Relaxed surfaces of ZnAl4 (R-3m)

Miller indices refer to the conventional cell with roughly a = 2.8 Å, c = 68.5 Å. A slab's termination, or an adsorbate's site, needn't be the most stable one. Unless it was free, the lattice is the bulk crystal's, which may come from another functional.

A (0001) slab (8 Al and 2 Zn atoms), relaxed in r2SCAN:
10
Lattice="2.8193 0 0 -1.4097 2.4416 0 0 0 34.5188" pbc="T T F"
Zn 0 0 6.989
Al 0 1.628 9.221
Al 1.41 0.814 11.517
Al 0 0 13.81
Al 0 1.628 16.117
Al 1.41 0.814 18.402
Al 0 0 20.709
Al 0 1.628 23.001
Al 1.41 0.814 25.297
Zn 0 0 27.53

A (0001) slab with O added as an adsorbate (32 Al, 1 O and 8 Zn atoms), relaxed in r2SCAN with the first 32 atoms held:
41
Lattice="5.6387 0 0 -2.8193 4.8832 0 0 0 34.5188" pbc="T T F"
Zn 0 0 5.739
Zn 2.819 0 5.739
Zn -1.41 2.442 5.739
Zn 1.41 2.442 5.739
Al 0 1.628 7.971
Al 2.819 1.628 7.971
Al -1.41 4.069 7.971
Al 1.41 4.069 7.971
Al 1.41 0.814 10.267
Al 4.229 0.814 10.267
Al 0 3.255 10.267
Al 2.819 3.255 10.267
Al 0 0 12.56
Al 2.819 0 12.56
Al -1.41 2.442 12.56
Al 1.41 2.442 12.56
Al 0 1.628 14.867
Al 2.819 1.628 14.867
Al -1.41 4.069 14.867
Al 1.41 4.069 14.867
Al 1.41 0.814 17.152
Al 4.229 0.814 17.152
Al 0 3.255 17.152
Al 2.819 3.255 17.152
Al 0 0 19.459
Al 2.819 0 19.459
Al -1.41 2.442 19.459
Al 1.41 2.442 19.459
Al 0 1.628 21.751
Al 2.819 1.628 21.751
Al -1.41 4.069 21.751
Al 1.41 4.069 21.751
Al 2.819 3.255 24.026
Al 1.404 0.817 24.108
Al 4.234 0.817 24.108
Al 0 3.249 24.108
Zn 2.819 0 26.248
Zn 0 0.181 26.545
Zn -1.253 2.351 26.545
Zn 1.253 2.351 26.545
O 2.819 3.255 27.121

A (0001) slab with O added as an adsorbate (32 Al, 1 O and 8 Zn atoms), relaxed in r2SCAN with the first 32 atoms held:
41
Lattice="5.6387 0 0 -2.8193 4.8832 0 0 0 34.5188" pbc="T T F"
Zn 0 0 5.739
Zn 2.819 0 5.739
Zn -1.41 2.442 5.739
Zn 1.41 2.442 5.739
Al 0 1.628 7.971
Al 2.819 1.628 7.971
Al -1.41 4.069 7.971
Al 1.41 4.069 7.971
Al 1.41 0.814 10.267
Al 4.229 0.814 10.267
Al 0 3.255 10.267
Al 2.819 3.255 10.267
Al 0 0 12.56
Al 2.819 0 12.56
Al -1.41 2.442 12.56
Al 1.41 2.442 12.56
Al 0 1.628 14.867
Al 2.819 1.628 14.867
Al -1.41 4.069 14.867
Al 1.41 4.069 14.867
Al 1.41 0.814 17.152
Al 4.229 0.814 17.152
Al 0 3.255 17.152
Al 2.819 3.255 17.152
Al 0 0 19.459
Al 2.819 0 19.459
Al -1.41 2.442 19.459
Al 1.41 2.442 19.459
Al 0 1.628 21.751
Al 2.819 1.628 21.751
Al -1.41 4.069 21.751
Al 1.41 4.069 21.751
Al 1.41 0.814 24.109
Al 4.229 0.803 24.071
Al 0.009 3.261 24.071
Al 2.81 3.261 24.071
Zn -1.41 2.442 26.213
Zn 0.114 0.066 26.519
Zn 2.706 0.066 26.519
Zn 1.41 2.31 26.519
O 1.41 4.069 27.27
